Relaxed structures: Fm-3m ThO2(110) on F-43m CdTe(110)

4 cells of ThO2(110) on 3 of CdTe(110), with [1-10] along [1-1-2]; the film is strained by +1.1% and +1.1% in the plane and −1.0% along its normal. The learned potential PET-MAD placed the film on the substrate, for up to three pairs of terminations. DFT then relaxed up to 6 Å on each side of the interface, with the rest of the substrate held and the rest of the film rigid, and the same atoms of each slab alone.

The interface (30 Cd, 80 O, 30 Te and 40 Th atoms), relaxed in r2SCAN+rVV10:
180
Lattice="4.6152 6.5269 0 -9.2304 6.5269 0 0 0 56" pbc="T T F"
Te -4.618 5.041 7.346
Te -0.002 5.041 7.346
Te -4.618 11.568 7.346
Cd -2.311 3.733 8.152
Cd 2.304 3.733 8.152
Cd -2.311 10.26 8.152
Cd -4.616 6.459 9.766
Cd -0.001 6.459 9.766
Cd -4.616 12.986 9.766
Te -6.926 8.105 9.894
Te -2.31 8.105 9.894
Te 2.305 8.106 9.894
Cd -2.308 3.264 12.156
Cd 2.308 3.264 12.156
Te -4.615 4.895 12.156
Te 0 4.895 12.156
Cd -2.308 9.79 12.156
Te -4.615 11.422 12.156
Cd 0 0 14.464
Te -2.308 1.632 14.464
Cd -4.615 6.527 14.464
Cd 0 6.527 14.464
Te -6.923 8.159 14.464
Te -2.308 8.159 14.464
Cd -2.308 3.264 16.772
Cd 2.308 3.264 16.772
Te -4.615 4.895 16.772
Te 0 4.895 16.772
Cd -2.308 9.79 16.772
Te -4.615 11.422 16.772
Cd 0 0 19.079
Te -2.308 1.632 19.079
Cd -4.615 6.527 19.079
Cd 0 6.527 19.079
Te -6.923 8.159 19.079
Te -2.308 8.159 19.079
Cd -2.308 3.264 21.387
Cd 2.308 3.263 21.387
Te -4.615 4.895 21.387
Te 0 4.895 21.387
Cd -2.308 9.79 21.387
Te -4.615 11.422 21.387
Cd 0 0 23.695
Te -2.308 1.632 23.695
Cd -4.615 6.527 23.695
Cd 0 6.527 23.695
Te -6.923 8.159 23.695
Te -2.308 8.159 23.695
Cd -2.161 3.327 25.934
Cd -2.303 9.825 25.927
Cd 2.195 3.301 26.043
Te -4.579 4.865 25.957
Te -4.634 11.399 25.971
Te -0.005 5.073 26.199
Cd -4.698 7.129 27.494
Cd 0.073 0.446 27.802
Te -2.37 1.68 28.19
Te -2.361 8.383 28.293
Te -6.92 8.407 28.506
Cd -0.178 6.671 28.75
O 0.146 6.029 30.781
O 0.098 1.197 31.163
O -4.506 4.535 31.209
Th 0.178 3.605 31.262
O 2.347 4.588 31.317
O -6.68 6.032 31.251
Th -4.465 6.935 31.32
Th 2.531 6.942 31.295
O -2.233 7.781 31.349
O -4.378 9.33 31.267
Th -2.146 10.193 31.307
O -1.991 2.777 31.391
Th -3.31 3.677 33.02
Th -7.909 6.909 33.031
Th -5.604 10.192 33.031
O 1.292 2.811 33.085
O -0.891 4.558 33.056
O -3.324 6.09 33.135
O 3.648 6.132 33.138
Th -1.022 6.939 33.055
O 1.262 7.645 33.052
O -5.601 7.733 33.119
O -0.977 9.4 33.123
O -3.292 10.999 33.129
O -2.148 2.849 35.018
O -2.145 7.742 35.044
O 0.15 1.232 35.084
Th 0.164 3.667 35.081
O -4.467 4.489 35.091
O 2.45 4.483 35.058
O -6.759 6.111 35.071
O 0.162 6.114 35.093
Th -4.464 6.926 35.103
Th 2.465 6.925 35.089
O -4.451 9.369 35.078
Th -2.148 10.199 35.098
O 1.316 2.848 37.022
Th -3.305 3.667 37.019
O -1.003 4.486 37.018
O -3.299 6.112 37.022
O 3.624 6.112 37.022
Th -7.92 6.93 37.019
Th -0.997 6.93 37.019
O -5.618 7.75 37.018
O 1.305 7.75 37.018
O -0.991 9.375 37.022
Th -5.612 10.194 37.019
O -3.31 11.013 37.018
O 0.151 1.223 38.974
O -2.145 2.848 38.978
Th 0.157 3.667 38.975
O -4.464 4.486 38.974
O 2.459 4.486 38.974
O -6.76 6.112 38.978
O 0.163 6.112 38.978
Th -4.459 6.93 38.975
Th 2.464 6.93 38.975
O -2.156 7.75 38.974
O -4.453 9.375 38.978
Th -2.151 10.194 38.975
O 1.316 2.848 40.934
Th -3.305 3.667 40.932
O -1.003 4.486 40.93
O -3.299 6.112 40.934
O 3.624 6.112 40.934
Th -7.92 6.93 40.932
Th -0.997 6.93 40.932
O -5.618 7.75 40.93
O 1.305 7.75 40.93
O -0.991 9.375 40.934
Th -5.612 10.194 40.932
O -3.31 11.013 40.93
O 0.151 1.223 42.887
O -2.145 2.848 42.89
Th 0.157 3.667 42.888
O -4.464 4.486 42.887
O 2.459 4.486 42.887
O -6.76 6.112 42.89
O 0.163 6.112 42.89
Th -4.459 6.93 42.888
Th 2.464 6.93 42.888
O -2.156 7.75 42.887
O -4.453 9.375 42.89
Th -2.151 10.194 42.888
O 1.319 2.844 44.834
Th -3.303 3.668 44.81
O -1.001 4.487 44.836
O -3.296 6.108 44.834
O 3.626 6.108 44.834
Th -7.918 6.932 44.81
Th -0.995 6.932 44.81
O -5.616 7.751 44.836
O 1.307 7.751 44.836
O -0.989 9.371 44.834
Th -5.611 10.195 44.81
O -3.309 11.014 44.836
O 0.167 1.214 46.792
O -2.16 2.862 46.79
O -4.448 4.477 46.792
O 2.475 4.477 46.792
O -6.776 6.125 46.79
O 0.147 6.125 46.79
O -2.141 7.741 46.792
O -4.468 9.389 46.79
Th 0.158 3.667 46.927
Th -4.457 6.931 46.927
Th 2.466 6.931 46.927
Th -2.149 10.194 46.927
Th -3.306 3.663 48.562
Th -7.921 6.926 48.562
Th -0.998 6.927 48.562
Th -5.613 10.19 48.562
O 1.385 2.795 48.674
O -1.074 4.54 48.671
O -3.231 6.059 48.674
O 3.692 6.059 48.674
O -5.689 7.803 48.671
O 1.234 7.803 48.671
O -0.923 9.322 48.674
O -3.381 11.066 48.671

The strained slab of Fm-3m ThO2(110) alone (80 O and 40 Th atoms), relaxed in r2SCAN+rVV10:
120
Lattice="4.6152 6.5269 0 -9.2304 6.5269 0 0 0 30.72" pbc="T T F"
O 0.081 1.32 6.628
O -2.072 2.841 6.628
O -4.534 4.583 6.628
O 2.389 4.583 6.628
O -6.687 6.105 6.628
O 0.236 6.105 6.628
O -2.226 7.846 6.628
O -4.379 9.368 6.628
Th 0.158 3.712 6.731
Th -4.457 6.975 6.731
Th 2.466 6.975 6.731
Th -2.149 10.239 6.731
Th -3.303 3.712 8.417
Th -7.918 6.976 8.417
Th -0.995 6.976 8.417
Th -5.611 10.239 8.417
O 1.305 2.902 8.514
O -0.988 4.523 8.514
O -3.311 6.165 8.514
O 3.612 6.165 8.514
O -5.603 7.786 8.514
O 1.32 7.786 8.514
O -1.003 9.429 8.514
O -3.296 11.05 8.514
O 0.153 1.269 10.473
O -2.144 2.893 10.472
Th 0.158 3.713 10.507
O -4.462 4.532 10.473
O 2.46 4.533 10.473
O -6.76 6.156 10.472
O 0.163 6.156 10.472
Th -4.457 6.976 10.507
Th 2.466 6.976 10.507
O -2.155 7.796 10.473
O -4.452 9.42 10.472
Th -2.15 10.24 10.507
O 1.317 2.894 12.428
Th -3.304 3.713 12.425
O -1.002 4.532 12.424
O -3.298 6.158 12.428
O 3.625 6.158 12.428
Th -7.919 6.976 12.425
Th -0.997 6.976 12.425
O -5.617 7.796 12.424
O 1.306 7.796 12.424
O -0.991 9.421 12.428
Th -5.612 10.24 12.425
O -3.31 11.059 12.424
O 0.152 1.269 14.38
O -2.144 2.894 14.384
Th 0.157 3.713 14.382
O -4.463 4.532 14.38
O 2.459 4.532 14.38
O -6.76 6.157 14.384
O 0.163 6.158 14.384
Th -4.458 6.976 14.382
Th 2.465 6.976 14.382
O -2.156 7.796 14.38
O -4.452 9.421 14.384
Th -2.15 10.24 14.382
O 1.317 2.894 16.34
Th -3.304 3.713 16.338
O -1.002 4.532 16.337
O -3.298 6.158 16.34
O 3.625 6.158 16.34
Th -7.919 6.976 16.338
Th -0.997 6.976 16.338
O -5.617 7.796 16.337
O 1.306 7.796 16.337
O -0.991 9.421 16.34
Th -5.612 10.24 16.338
O -3.31 11.059 16.337
O 0.152 1.269 18.293
O -2.144 2.894 18.296
Th 0.157 3.713 18.294
O -4.463 4.532 18.293
O 2.459 4.532 18.293
O -6.76 6.157 18.296
O 0.163 6.158 18.296
Th -4.458 6.976 18.294
Th 2.465 6.976 18.294
O -2.156 7.796 18.293
O -4.452 9.421 18.296
Th -2.15 10.24 18.294
O 1.319 2.89 20.24
Th -3.302 3.714 20.216
O -1 4.533 20.242
O -3.296 6.154 20.24
O 3.627 6.154 20.24
Th -7.918 6.978 20.216
Th -0.995 6.978 20.216
O -5.616 7.797 20.242
O 1.307 7.797 20.242
O -0.988 9.417 20.24
Th -5.61 10.241 20.216
O -3.308 11.06 20.242
O 0.168 1.26 22.198
O -2.16 2.908 22.196
O -4.448 4.523 22.198
O 2.475 4.523 22.198
O -6.775 6.171 22.196
O 0.148 6.171 22.196
O -2.14 7.787 22.198
O -4.467 9.434 22.196
Th 0.159 3.713 22.333
Th -4.456 6.977 22.333
Th 2.467 6.977 22.333
Th -2.149 10.24 22.333
Th -3.305 3.709 23.968
Th -7.92 6.972 23.968
Th -0.998 6.972 23.968
Th -5.613 10.236 23.968
O 1.385 2.841 24.08
O -1.073 4.585 24.077
O -3.23 6.105 24.08
O 3.693 6.105 24.08
O -5.688 7.849 24.077
O 1.235 7.849 24.077
O -0.923 9.368 24.08
O -3.381 11.112 24.077
